Relaxed structures from a DFT study of ZnEt2 adsorbed on bare β-Mo2N(001)

They can include metastable forms and reference structures, such as a clean host or a free molecule. Learned potentials proposed many of the starting structures, and made any amorphous part.

A slab (C4H10Mo64N32Zn), relaxed in r2SCAN+rVV10 with the first 48 atoms held:
111
Lattice="12.0144 0 0 0 12.0144 0 0 0 30" pbc="T T F"
Mo 3.004 0 5
Mo 9.011 0 5
Mo 0 3.004 5
Mo 6.007 3.004 5
Mo 3.004 6.007 5
Mo 9.011 6.007 5
Mo 0 9.011 5
Mo 6.007 9.011 5
N 4.505 1.502 5.111
N 10.513 1.502 5.111
N 1.502 4.505 5.111
N 7.509 4.505 5.111
N 4.505 7.509 5.111
N 10.513 7.509 5.111
N 1.502 10.513 5.111
N 7.509 10.513 5.111
Mo 0 0 5.221
Mo 6.007 0 5.221
Mo 3.004 3.004 5.221
Mo 9.011 3.004 5.221
Mo 0 6.007 5.221
Mo 6.007 6.007 5.221
Mo 3.004 9.011 5.221
Mo 9.011 9.011 5.221
Mo 1.502 1.502 6.975
Mo 7.509 1.502 6.975
Mo 4.505 4.505 6.975
Mo 10.513 4.505 6.975
Mo 1.502 7.509 6.975
Mo 7.509 7.509 6.975
Mo 4.505 10.513 6.975
Mo 10.513 10.513 6.975
N 3.004 0 7.085
N 9.011 0 7.085
N 0 3.004 7.085
N 6.007 3.004 7.085
N 3.004 6.007 7.085
N 9.011 6.007 7.085
N 0 9.011 7.085
N 6.007 9.011 7.085
Mo 4.505 1.502 7.196
Mo 10.513 1.502 7.196
Mo 1.502 4.505 7.196
Mo 7.509 4.505 7.196
Mo 4.505 7.509 7.196
Mo 10.513 7.509 7.196
Mo 1.502 10.513 7.196
Mo 7.509 10.513 7.196
N 1.502 1.502 9.087
N 7.503 1.498 9.075
N 4.511 4.509 9.075
N 10.513 4.505 9.087
N 1.505 7.514 9.076
N 7.513 7.506 9.051
N 4.501 10.515 9.051
N 10.51 10.507 9.076
Mo 3.008 3.008 9.191
Mo 9.006 2.999 9.191
Mo 0.004 6.013 9.19
Mo 6.029 6.024 9.167
Mo 3.02 9.032 9.168
Mo 8.994 8.989 9.168
Mo 5.985 11.998 9.167
Mo 12.011 12.01 9.19
Mo 9.027 0.015 9.292
Mo 0 3.004 9.308
Mo 6.007 3.004 9.303
Mo 2.988 5.992 9.292
Mo 9.007 6.013 9.316
Mo 0 9.011 9.304
Mo 6.007 9.011 9.306
Mo 3.007 12.009 9.316
Mo 4.515 1.51 10.966
Mo 10.517 1.507 10.967
Mo 1.498 4.501 10.967
Mo 7.499 4.497 10.966
Mo 4.461 7.463 10.968
Mo 10.519 7.519 10.968
Mo 1.496 10.503 10.968
Mo 7.554 10.559 10.968
Mo 1.512 1.49 11.071
Mo 7.556 1.533 11.062
Mo 4.458 4.475 11.062
Mo 10.502 4.518 11.071
Mo 1.472 7.462 11.063
Mo 7.455 7.562 11.13
Mo 4.561 10.46 11.13
Mo 10.543 10.559 11.063
N 6.021 0.046 11.294
N 5.994 5.962 11.294
N 2.963 8.999 11.295
N 9.052 9.023 11.295
N 0.01 0.02 11.386
N 2.982 2.993 11.387
N 9.033 3.015 11.387
N 12.005 5.987 11.386
Zn 6.006 9.011 12.761
H 7.848 6.907 13.191
H 4.168 11.119 13.188
C 7.275 7.72 13.691
C 4.74 10.305 13.689
H 3.055 8.956 13.967
H 8.953 9.079 13.966
H 6.545 7.152 14.278
H 5.471 10.872 14.275
C 8.247 8.504 14.571
C 3.765 9.526 14.571
H 8.833 7.844 15.22
H 4.287 8.813 15.214
H 7.722 9.213 15.216
H 3.185 10.189 15.222

A slab (C4H10Mo64N32Zn), relaxed in r2SCAN+rVV10 with the first 48 atoms held:
111
Lattice="12.0144 0 0 0 12.0144 0 0 0 30" pbc="T T F"
Mo 3.004 0 5
Mo 9.011 0 5
Mo 0 3.004 5
Mo 6.007 3.004 5
Mo 3.004 6.007 5
Mo 9.011 6.007 5
Mo 0 9.011 5
Mo 6.007 9.011 5
N 4.505 1.502 5.111
N 10.513 1.502 5.111
N 1.502 4.505 5.111
N 7.509 4.505 5.111
N 4.505 7.509 5.111
N 10.513 7.509 5.111
N 1.502 10.513 5.111
N 7.509 10.513 5.111
Mo 0 0 5.221
Mo 6.007 0 5.221
Mo 3.004 3.004 5.221
Mo 9.011 3.004 5.221
Mo 0 6.007 5.221
Mo 6.007 6.007 5.221
Mo 3.004 9.011 5.221
Mo 9.011 9.011 5.221
Mo 1.502 1.502 6.975
Mo 7.509 1.502 6.975
Mo 4.505 4.505 6.975
Mo 10.513 4.505 6.975
Mo 1.502 7.509 6.975
Mo 7.509 7.509 6.975
Mo 4.505 10.513 6.975
Mo 10.513 10.513 6.975
N 3.004 0 7.085
N 9.011 0 7.085
N 0 3.004 7.085
N 6.007 3.004 7.085
N 3.004 6.007 7.085
N 9.011 6.007 7.085
N 0 9.011 7.085
N 6.007 9.011 7.085
Mo 4.505 1.502 7.196
Mo 10.513 1.502 7.196
Mo 1.502 4.505 7.196
Mo 7.509 4.505 7.196
Mo 4.505 7.509 7.196
Mo 10.513 7.509 7.196
Mo 1.502 10.513 7.196
Mo 7.509 10.513 7.196
N 7.515 1.498 9.034
Mo 6.036 0.019 9.144
N 1.502 1.506 9.074
N 4.502 4.506 9.053
N 10.507 4.502 9.079
N 1.505 7.51 9.089
N 7.504 7.506 9.079
N 4.511 10.514 9.072
N 10.513 10.511 9.083
Mo 0.007 0.003 9.189
Mo 3.014 3.021 9.162
Mo 8.979 2.975 9.174
Mo 5.989 5.99 9.173
Mo 12.01 6.006 9.191
Mo 3.01 9.017 9.192
Mo 9.004 9.007 9.197
Mo 6.008 3.005 9.308
Mo 12.013 3.005 9.303
Mo 3.01 6 9.316
Mo 9.03 6.025 9.294
Mo -0.001 9.007 9.308
Mo 6.013 9.015 9.306
Mo 2.985 11.995 9.288
Mo 9.008 12.012 9.326
Mo 4.472 1.469 10.972
Mo 10.523 1.509 10.963
Mo 1.491 4.496 10.967
Mo 7.54 4.535 10.985
Mo 4.513 7.521 10.965
Mo 10.519 7.508 10.97
Mo 1.501 10.507 10.967
Mo 7.502 10.522 10.98
Mo 1.48 1.454 11.06
Mo 4.55 4.468 11.116
Mo 10.544 4.545 11.065
Mo 1.514 7.492 11.074
Mo 7.553 7.532 11.065
Mo 4.446 10.479 11.06
Mo 10.504 10.522 11.066
Mo 7.446 1.581 11.176
N 5.989 11.978 11.244
N 2.963 2.999 11.288
N 9.065 3.016 11.3
N 6.018 6.051 11.303
N 0.008 6.024 11.39
N 2.981 8.998 11.392
N 9.034 9.017 11.387
N 12.007 11.993 11.385
Zn 6.005 2.971 12.74
H 4.236 5.025 13.253
H 7.883 11.309 13.38
C 7.537 1.442 13.512
H 8.596 1.704 13.613
C 4.786 4.208 13.774
H 6.233 11.736 13.858
C 7.28 0.008 13.972
H 3.079 2.876 13.99
H 7.078 2.09 14.294
H 5.497 4.776 14.384
C 3.776 3.435 14.619
H 7.562 11.861 15.019
H 4.27 2.71 15.272
H 3.183 4.098 15.259

A slab (C4H10Mo64N32Zn), relaxed in r2SCAN+rVV10 with the first 48 atoms held:
111
Lattice="12.0144 0 0 0 12.0144 0 0 0 30" pbc="T T F"
Mo 3.004 0 5
Mo 9.011 0 5
Mo 0 3.004 5
Mo 6.007 3.004 5
Mo 3.004 6.007 5
Mo 9.011 6.007 5
Mo 0 9.011 5
Mo 6.007 9.011 5
N 4.505 1.502 5.111
N 10.513 1.502 5.111
N 1.502 4.505 5.111
N 7.509 4.505 5.111
N 4.505 7.509 5.111
N 10.513 7.509 5.111
N 1.502 10.513 5.111
N 7.509 10.513 5.111
Mo 0 0 5.221
Mo 6.007 0 5.221
Mo 3.004 3.004 5.221
Mo 9.011 3.004 5.221
Mo 0 6.007 5.221
Mo 6.007 6.007 5.221
Mo 3.004 9.011 5.221
Mo 9.011 9.011 5.221
Mo 1.502 1.502 6.975
Mo 7.509 1.502 6.975
Mo 4.505 4.505 6.975
Mo 10.513 4.505 6.975
Mo 1.502 7.509 6.975
Mo 7.509 7.509 6.975
Mo 4.505 10.513 6.975
Mo 10.513 10.513 6.975
N 3.004 0 7.085
N 9.011 0 7.085
N 0 3.004 7.085
N 6.007 3.004 7.085
N 3.004 6.007 7.085
N 9.011 6.007 7.085
N 0 9.011 7.085
N 6.007 9.011 7.085
Mo 4.505 1.502 7.196
Mo 10.513 1.502 7.196
Mo 1.502 4.505 7.196
Mo 7.509 4.505 7.196
Mo 4.505 7.509 7.196
Mo 10.513 7.509 7.196
Mo 1.502 10.513 7.196
Mo 7.509 10.513 7.196
N 1.51 1.494 9.069
N 7.5 1.502 9.075
N 4.505 4.496 9.076
N 10.507 4.512 9.077
N 1.502 7.519 9.076
N 7.515 7.502 9.076
N 4.497 10.52 9.069
N 10.522 10.513 9.075
Mo 5.988 0.013 9.186
Mo 3.015 2.985 9.185
Mo 8.999 3.011 9.178
Mo 6.013 5.995 9.18
Mo 12.008 6.02 9.18
Mo 2.992 9.029 9.185
Mo 9.023 9.003 9.178
Mo 0.019 12.002 9.186
Mo 3.004 0 9.318
Mo 9.011 0 9.297
Mo 6.012 3.008 9.312
Mo 12 3.019 9.284
Mo 3.004 6.007 9.298
Mo 9.011 6.007 9.309
Mo 6.021 8.996 9.284
Mo 12.01 9.006 9.312
Mo 10.502 1.518 10.964
Mo 1.487 4.515 10.966
Mo 7.504 4.5 10.972
Mo 4.521 7.5 10.965
Mo 10.517 7.514 10.972
Mo 7.519 10.497 10.964
Mo 4.472 1.473 11.064
Mo 7.543 1.494 11.062
Mo 1.435 1.559 11.056
Mo 4.5 4.542 11.063
Mo 10.526 4.492 11.065
Mo 1.507 7.472 11.063
Mo 7.495 7.523 11.065
Mo 1.535 10.541 11.064
Mo 4.572 10.456 11.055
Mo 10.479 10.521 11.062
N 11.958 0.019 11.33
N 2.982 3.056 11.325
N 3.025 8.958 11.324
N 6.064 11.995 11.329
N 9.008 3.016 11.371
N 6.021 6.006 11.374
N 12.001 6.008 11.374
N 9.013 8.998 11.371
Zn 3.004 0 12.699
H 5.098 1.883 13.147
H 0.908 10.132 13.148
C 4.31 1.267 13.633
C 1.697 10.747 13.633
H 2.91 2.896 13.99
H 3.096 9.117 13.988
H 4.902 0.53 14.188
H 1.106 11.484 14.188
C 3.507 2.179 14.559
C 2.5 9.834 14.558
H 2.817 1.61 15.187
H 4.157 2.753 15.23
H 1.85 9.26 15.229
H 3.19 10.403 15.186

A slab (C4H10Mo64N32Zn), relaxed in r2SCAN+rVV10 with the first 48 atoms held:
111
Lattice="12.0144 0 0 0 12.0144 0 0 0 30" pbc="T T F"
Mo 3.004 0 5
Mo 9.011 0 5
Mo 0 3.004 5
Mo 6.007 3.004 5
Mo 3.004 6.007 5
Mo 9.011 6.007 5
Mo 0 9.011 5
Mo 6.007 9.011 5
N 4.505 1.502 5.111
N 10.513 1.502 5.111
N 1.502 4.505 5.111
N 7.509 4.505 5.111
N 4.505 7.509 5.111
N 10.513 7.509 5.111
N 1.502 10.513 5.111
N 7.509 10.513 5.111
Mo 0 0 5.221
Mo 6.007 0 5.221
Mo 3.004 3.004 5.221
Mo 9.011 3.004 5.221
Mo 0 6.007 5.221
Mo 6.007 6.007 5.221
Mo 3.004 9.011 5.221
Mo 9.011 9.011 5.221
Mo 1.502 1.502 6.975
Mo 7.509 1.502 6.975
Mo 4.505 4.505 6.975
Mo 10.513 4.505 6.975
Mo 1.502 7.509 6.975
Mo 7.509 7.509 6.975
Mo 4.505 10.513 6.975
Mo 10.513 10.513 6.975
N 3.004 0 7.085
N 9.011 0 7.085
N 0 3.004 7.085
N 6.007 3.004 7.085
N 3.004 6.007 7.085
N 9.011 6.007 7.085
N 0 9.011 7.085
N 6.007 9.011 7.085
Mo 4.505 1.502 7.196
Mo 10.513 1.502 7.196
Mo 1.502 4.505 7.196
Mo 7.509 4.505 7.196
Mo 4.505 7.509 7.196
Mo 10.513 7.509 7.196
Mo 1.502 10.513 7.196
Mo 7.509 10.513 7.196
N 4.507 4.499 9.015
N 1.505 1.508 9.083
N 7.505 1.497 9.086
N 10.518 4.508 9.081
Mo 5.991 5.985 9.136
N 1.511 7.507 9.074
N 7.499 7.503 9.066
Mo 2.985 9.004 9.122
N 4.503 10.51 9.057
N 10.503 10.513 9.082
Mo 12.007 0.017 9.185
Mo 3.02 3.032 9.178
Mo 9.012 3.004 9.194
Mo 0.021 6.024 9.178
Mo 8.996 9.008 9.186
Mo 5.994 11.999 9.199
Mo 9.016 0.007 9.307
Mo 6.008 3.01 9.323
Mo 12 2.992 9.306
Mo 2.996 5.966 9.311
Mo 9.004 5.998 9.3
Mo 0 9.022 9.294
Mo 6.011 9.015 9.3
Mo 3.008 12.008 9.308
Mo 4.502 1.484 10.966
Mo 10.516 1.506 10.973
Mo 1.512 4.52 11.021
Mo 7.51 4.518 10.982
Mo 10.506 7.52 10.957
Mo 4.528 7.558 11.035
Mo 1.502 10.514 10.962
Mo 7.533 10.528 10.954
Mo 1.488 1.461 11.066
Mo 7.52 1.516 11.068
Mo 4.483 4.489 11.149
Mo 10.485 4.492 11.066
Mo 1.467 7.428 11.097
Mo 7.571 7.55 11.051
Mo 4.555 10.543 11.074
Mo 10.545 10.503 11.067
N 6.053 6.019 11.224
N 2.968 9.059 11.207
N 2.99 2.952 11.305
N 11.944 5.993 11.319
N 6.037 0.023 11.382
N 12.001 0.004 11.383
N 9.016 2.992 11.386
N 9.027 9.043 11.387
Zn 3.073 6.047 12.688
H 5.146 10.037 13.15
H 6.784 3.855 13.271
C 4.785 7.883 13.288
C 4.678 4.385 13.446
H 5.853 7.66 13.426
H 4.32 3.364 13.624
H 3.462 9.594 13.625
C 4.513 9.318 13.726
H 6.507 5.543 13.754
C 6.138 4.523 13.875
H 4.302 7.239 14.051
H 4.09 4.959 14.198
H 4.807 9.519 14.764
H 6.311 4.233 14.918

A slab (C4H10Mo64N32Zn), relaxed in r2SCAN+rVV10 with the first 48 atoms held:
111
Lattice="12.0144 0 0 0 12.0144 0 0 0 30" pbc="T T F"
Mo 3.004 0 5
Mo 9.011 0 5
Mo 0 3.004 5
Mo 6.007 3.004 5
Mo 3.004 6.007 5
Mo 9.011 6.007 5
Mo 0 9.011 5
Mo 6.007 9.011 5
N 4.505 1.502 5.111
N 10.513 1.502 5.111
N 1.502 4.505 5.111
N 7.509 4.505 5.111
N 4.505 7.509 5.111
N 10.513 7.509 5.111
N 1.502 10.513 5.111
N 7.509 10.513 5.111
Mo 0 0 5.221
Mo 6.007 0 5.221
Mo 3.004 3.004 5.221
Mo 9.011 3.004 5.221
Mo 0 6.007 5.221
Mo 6.007 6.007 5.221
Mo 3.004 9.011 5.221
Mo 9.011 9.011 5.221
Mo 1.502 1.502 6.975
Mo 7.509 1.502 6.975
Mo 4.505 4.505 6.975
Mo 10.513 4.505 6.975
Mo 1.502 7.509 6.975
Mo 7.509 7.509 6.975
Mo 4.505 10.513 6.975
Mo 10.513 10.513 6.975
N 3.004 0 7.085
N 9.011 0 7.085
N 0 3.004 7.085
N 6.007 3.004 7.085
N 3.004 6.007 7.085
N 9.011 6.007 7.085
N 0 9.011 7.085
N 6.007 9.011 7.085
Mo 4.505 1.502 7.196
Mo 10.513 1.502 7.196
Mo 1.502 4.505 7.196
Mo 7.509 4.505 7.196
Mo 4.505 7.509 7.196
Mo 10.513 7.509 7.196
Mo 1.502 10.513 7.196
Mo 7.509 10.513 7.196
Mo 0.008 0.005 9.041
N 1.499 1.507 9.058
N 7.513 1.501 9.07
N 4.499 4.5 9.088
N 10.511 4.51 9.07
N 1.503 7.508 9.076
N 7.516 7.526 9.088
N 4.511 10.505 9.064
N 10.527 10.519 9.061
Mo 6.013 0.003 9.181
Mo 2.975 2.98 9.21
Mo 9.002 3.032 9.165
Mo 5.998 6.014 9.183
Mo 12.007 6.012 9.16
Mo 2.997 9.001 9.189
Mo 9.037 9.037 9.207
Mo 9.017 0.006 9.302
Mo 0.022 3.031 9.298
Mo 6.005 2.999 9.303
Mo 3.006 6.007 9.313
Mo 8.999 6.02 9.294
Mo 6.004 9.003 9.298
Mo 12.011 9.013 9.313
Mo 3.023 11.999 9.288
Mo 4.528 1.481 10.968
Mo 10.505 1.458 11.028
Mo 1.465 4.473 11.038
Mo 7.488 4.507 10.968
Mo 4.502 7.5 10.972
Mo 10.504 7.507 10.974
Mo 4.524 10.481 11.043
Mo 7.491 10.496 10.952
Mo 1.552 10.594 10.972
Mo 1.607 1.503 11.134
Mo 7.498 1.496 11.052
Mo 4.529 4.518 11.071
Mo 10.511 4.512 11.078
Mo 1.505 7.538 11.063
Mo 7.488 7.472 11.073
Mo 10.43 10.447 11.083
N 11.984 11.984 11.085
N 8.943 3.037 11.302
N 12.01 6.053 11.288
N 3.087 3.026 11.355
N 5.99 6.013 11.394
N 3.019 9.005 11.367
N 8.951 8.958 11.39
N 6.024 11.991 11.363
Zn 11.986 2.966 12.63
H 2.001 11.265 12.984
C 1.998 0.384 13.054
H 9.524 11.092 13.085
H 4.183 0.635 13.181
C 10.341 1.083 13.285
H 11.321 11.128 13.329
H 9.361 1.5 13.547
C 10.367 11.603 13.6
H 1.133 0.547 13.706
C 3.269 0.793 13.788
H 11.027 1.562 14.014
H 3.233 1.855 14.041
H 3.45 0.231 14.712
H 10.216 11.36 14.659

The free adsorbate (C4H10Zn), relaxed in r2SCAN+rVV10:
15
C4H10Zn
Zn 0 0 -0.523
C -2.608 0.88 0.447
C -1.468 1.252 -0.51
H -3.419 1.614 0.422
H -3.047 -0.089 0.2
H -2.265 0.819 1.482
H -1.075 2.242 -0.255
H -1.853 1.344 -1.531
C 2.607 -0.88 0.449
C 1.468 -1.252 -0.508
H 2.264 -0.818 1.484
H 3.418 -1.614 0.425
H 3.047 0.089 0.201
H 1.854 -1.345 -1.529
H 1.075 -2.242 -0.253

A slab (C4H10Mo64N32Zn), relaxed in rev-vdW-DF2 with the first 48 atoms held:
111
Lattice="12.0456 0 0 0 12.0456 0 0 0 30.078" pbc="T T F"
Mo 3.012 0 5.013
Mo 9.034 0 5.013
Mo 0 3.012 5.013
Mo 6.023 3.012 5.013
Mo 3.012 6.023 5.013
Mo 9.034 6.023 5.013
Mo 0 9.034 5.013
Mo 6.023 9.034 5.013
N 4.517 1.506 5.124
N 10.54 1.506 5.124
N 1.506 4.517 5.124
N 7.529 4.517 5.124
N 4.517 7.529 5.124
N 10.54 7.529 5.124
N 1.506 10.54 5.124
N 7.529 10.54 5.124
Mo 0 0 5.235
Mo 6.023 0 5.235
Mo 3.012 3.012 5.235
Mo 9.034 3.012 5.235
Mo 0 6.023 5.235
Mo 6.023 6.023 5.235
Mo 3.012 9.034 5.235
Mo 9.034 9.034 5.235
Mo 1.506 1.506 6.993
Mo 7.529 1.506 6.993
Mo 4.517 4.517 6.993
Mo 10.54 4.517 6.993
Mo 1.506 7.529 6.993
Mo 7.529 7.529 6.993
Mo 4.517 10.54 6.993
Mo 10.54 10.54 6.993
N 3.012 0 7.103
N 9.034 0 7.103
N 0 3.012 7.103
N 6.023 3.012 7.103
N 3.012 6.023 7.103
N 9.034 6.023 7.103
N 0 9.034 7.103
N 6.023 9.034 7.103
Mo 4.517 1.506 7.215
Mo 10.54 1.506 7.215
Mo 1.506 4.517 7.215
Mo 7.529 4.517 7.215
Mo 4.517 7.529 7.215
Mo 10.54 7.529 7.215
Mo 1.506 10.54 7.215
Mo 7.529 10.54 7.215
N 1.506 1.506 9.111
N 7.525 1.504 9.1
N 4.521 4.519 9.101
N 10.539 4.517 9.111
N 1.507 7.532 9.101
N 7.532 7.527 9.079
N 4.514 10.541 9.079
N 10.539 10.536 9.101
Mo 3.014 3.014 9.211
Mo 9.031 3.008 9.211
Mo 0.002 6.026 9.21
Mo 6.042 6.036 9.191
Mo 9.021 9.016 9.195
Mo 3.024 9.053 9.195
Mo 6.004 12.033 9.191
Mo 12.044 12.043 9.21
Mo 9.046 0.011 9.312
Mo 0 3.011 9.327
Mo 6.023 3.011 9.323
Mo 3 6.012 9.312
Mo 9.03 6.029 9.334
Mo 0 9.034 9.324
Mo 6.023 9.034 9.325
Mo 3.016 12.04 9.334
Mo 4.524 1.516 11.005
Mo 10.543 1.51 11.007
Mo 1.502 4.513 11.007
Mo 7.522 4.507 11.005
Mo 4.476 7.487 11.002
Mo 10.548 7.535 11.007
Mo 1.497 10.533 11.007
Mo 7.569 10.582 11.002
Mo 1.514 1.496 11.103
Mo 7.566 1.532 11.095
Mo 4.479 4.491 11.095
Mo 10.531 4.527 11.103
Mo 1.481 7.491 11.095
Mo 10.565 10.578 11.095
Mo 7.482 7.574 11.162
Mo 4.563 10.495 11.162
N 6.034 0.041 11.319
N 6.012 5.982 11.32
N 2.974 9.024 11.325
N 9.072 9.044 11.325
N 0.007 0.016 11.401
N 2.993 3.004 11.401
N 9.052 3.019 11.401
N 12.039 6.007 11.401
Zn 6.023 9.034 12.81
H 7.871 6.898 13.215
H 4.176 11.172 13.213
C 7.3 7.717 13.729
C 4.746 10.354 13.728
H 3.053 9.002 14.025
H 8.993 9.07 14.023
H 6.556 7.144 14.308
H 5.491 10.927 14.307
C 8.279 8.483 14.621
C 3.766 9.589 14.622
H 8.866 7.802 15.262
H 4.289 8.887 15.289
H 7.756 9.187 15.287
H 3.179 10.272 15.26

A slab (C4H10Mo64N32Zn), relaxed in vdW-DF2 with the first 48 atoms held:
111
Lattice="12.3616 0 0 0 12.3616 0 0 0 30.867" pbc="T T F"
Mo 3.091 0 5.144
Mo 9.271 0 5.144
Mo 0 3.091 5.144
Mo 6.181 3.091 5.144
Mo 3.091 6.181 5.144
Mo 9.271 6.181 5.144
Mo 0 9.271 5.144
Mo 6.181 9.271 5.144
N 4.635 1.545 5.259
N 10.817 1.545 5.259
N 1.545 4.635 5.259
N 7.726 4.635 5.259
N 4.635 7.726 5.259
N 10.817 7.726 5.259
N 1.545 10.817 5.259
N 7.726 10.817 5.259
Mo 0 0 5.372
Mo 6.181 0 5.372
Mo 3.091 3.091 5.372
Mo 9.271 3.091 5.372
Mo 0 6.181 5.372
Mo 6.181 6.181 5.372
Mo 3.091 9.271 5.372
Mo 9.271 9.271 5.372
Mo 1.545 1.545 7.177
Mo 7.726 1.545 7.177
Mo 4.635 4.635 7.177
Mo 10.817 4.635 7.177
Mo 1.545 7.726 7.177
Mo 7.726 7.726 7.177
Mo 4.635 10.817 7.177
Mo 10.817 10.817 7.177
N 3.091 0 7.29
N 9.271 0 7.29
N 0 3.091 7.29
N 6.181 3.091 7.29
N 3.091 6.181 7.29
N 9.271 6.181 7.29
N 0 9.271 7.29
N 6.181 9.271 7.29
Mo 4.635 1.545 7.404
Mo 10.817 1.545 7.404
Mo 1.545 4.635 7.404
Mo 7.726 4.635 7.404
Mo 4.635 7.726 7.404
Mo 10.817 7.726 7.404
Mo 1.545 10.817 7.404
Mo 7.726 10.817 7.404
N 7.733 7.721 9.327
N 4.629 10.822 9.327
N 1.547 1.544 9.37
N 7.718 1.54 9.354
N 4.644 4.641 9.354
N 10.815 4.636 9.37
Mo 6.204 6.2 9.44
N 1.55 7.735 9.355
Mo 9.251 9.247 9.448
Mo 3.11 9.296 9.447
N 10.811 10.808 9.355
Mo 6.157 12.342 9.44
Mo 3.095 3.095 9.465
Mo 9.267 3.086 9.465
Mo 0.003 6.186 9.464
Mo 12.359 12.357 9.464
Mo 9.297 0.026 9.598
Mo 0 3.09 9.62
Mo 6.181 3.091 9.612
Mo 3.064 6.155 9.598
Mo 9.267 6.187 9.631
Mo 0 9.271 9.613
Mo 6.181 9.271 9.601
Mo 3.094 12.356 9.632
Mo 4.652 1.55 11.313
Mo 10.821 1.55 11.315
Mo 1.54 4.631 11.315
Mo 7.709 4.63 11.313
Mo 4.593 7.679 11.309
Mo 10.821 7.742 11.316
Mo 1.541 10.801 11.316
Mo 7.769 10.863 11.309
Mo 1.562 1.527 11.416
Mo 7.787 1.589 11.403
Mo 4.574 4.592 11.403
Mo 10.8 4.653 11.416
Mo 1.505 7.666 11.403
Mo 10.857 10.877 11.403
Mo 7.653 7.804 11.468
Mo 4.709 10.738 11.468
N 6.198 0.051 11.613
N 6.164 6.13 11.612
N 3.041 9.252 11.622
N 9.32 9.29 11.623
N 0.015 0.025 11.719
N 3.063 3.074 11.719
N 9.299 3.107 11.719
N 12.347 6.156 11.719
Zn 6.179 9.27 13.237
H 8.03 7.12 13.71
H 4.334 11.428 13.709
C 7.49 7.938 14.213
C 4.866 10.604 14.211
H 3.12 9.299 14.441
H 9.226 9.255 14.456
H 6.741 7.417 14.819
H 5.615 11.118 14.822
C 8.492 8.735 15.077
C 3.856 9.81 15.067
H 4.351 9.049 15.677
H 7.989 9.489 15.688
H 3.306 10.469 15.749
H 9.044 8.077 15.758

A slab (C4H10Mo64N32Zn), relaxed in rev-vdW-DF2 with the first 48 atoms held:
111
Lattice="12.0456 0 0 0 12.0456 0 0 0 30.078" pbc="T T F"
Mo 3.012 0 5.013
Mo 9.034 0 5.013
Mo 0 3.012 5.013
Mo 6.023 3.012 5.013
Mo 3.012 6.023 5.013
Mo 9.034 6.023 5.013
Mo 0 9.034 5.013
Mo 6.023 9.034 5.013
N 4.517 1.506 5.124
N 10.54 1.506 5.124
N 1.506 4.517 5.124
N 7.529 4.517 5.124
N 4.517 7.529 5.124
N 10.54 7.529 5.124
N 1.506 10.54 5.124
N 7.529 10.54 5.124
Mo 0 0 5.235
Mo 6.023 0 5.235
Mo 3.012 3.012 5.235
Mo 9.034 3.012 5.235
Mo 0 6.023 5.235
Mo 6.023 6.023 5.235
Mo 3.012 9.034 5.235
Mo 9.034 9.034 5.235
Mo 1.506 1.506 6.993
Mo 7.529 1.506 6.993
Mo 4.517 4.517 6.993
Mo 10.54 4.517 6.993
Mo 1.506 7.529 6.993
Mo 7.529 7.529 6.993
Mo 4.517 10.54 6.993
Mo 10.54 10.54 6.993
N 3.012 0 7.103
N 9.034 0 7.103
N 0 3.012 7.103
N 6.023 3.012 7.103
N 3.012 6.023 7.103
N 9.034 6.023 7.103
N 0 9.034 7.103
N 6.023 9.034 7.103
Mo 4.517 1.506 7.215
Mo 10.54 1.506 7.215
Mo 1.506 4.517 7.215
Mo 7.529 4.517 7.215
Mo 4.517 7.529 7.215
Mo 10.54 7.529 7.215
Mo 1.506 10.54 7.215
Mo 7.529 10.54 7.215
Mo 0.01 0.01 9.097
N 1.505 1.512 9.08
N 7.534 1.504 9.098
N 4.512 4.512 9.112
N 10.54 4.52 9.094
N 1.506 7.53 9.103
N 7.532 7.538 9.111
N 4.521 10.533 9.091
N 10.549 10.544 9.081
Mo 6.026 0.003 9.203
Mo 2.987 2.99 9.229
Mo 9.031 3.034 9.195
Mo 6.015 6.026 9.204
Mo 12.039 6.028 9.185
Mo 3.001 9.029 9.213
Mo 9.055 9.05 9.221
Mo 9.047 0.01 9.324
Mo 0.022 3.037 9.31
Mo 6.019 3.006 9.322
Mo 3.013 6.023 9.331
Mo 9.026 6.031 9.315
Mo 6.024 9.029 9.316
Mo 12.041 9.036 9.33
Mo 3.027 12.031 9.308
Mo 4.538 1.489 11.005
Mo 7.506 4.519 11.011
Mo 4.514 7.521 11.011
Mo 10.531 7.522 11.011
Mo 7.508 10.523 10.986
Mo 1.557 10.617 11.023
Mo 7.512 1.506 11.086
Mo 10.514 1.45 11.088
Mo 1.488 4.501 11.06
Mo 4.542 4.531 11.102
Mo 10.531 4.518 11.109
Mo 7.513 7.502 11.104
Mo 1.514 7.552 11.096
Mo 4.54 10.51 11.077
Mo 10.476 10.477 11.111
N 12.008 12.015 11.15
Mo 1.595 1.481 11.166
N 8.97 3.043 11.337
N 12.04 6.064 11.313
N 3.082 3.025 11.368
N 6.01 6.031 11.407
N 3.028 9.028 11.387
N 8.987 8.994 11.4
N 6.039 12.025 11.385
Zn 0.009 3.027 12.696
H 1.99 11.237 13.01
C 1.983 0.336 13.078
H 4.169 0.611 13.244
H 11.041 10.939 13.192
C 10.289 0.988 13.316
H 9.215 11.13 13.251
H 9.357 1.493 13.627
C 10.179 11.538 13.61
H 1.091 0.491 13.71
C 3.239 0.742 13.846
H 11.067 1.395 13.999
H 3.187 1.805 14.128
H 10.236 11.277 14.683
H 3.41 0.153 14.765
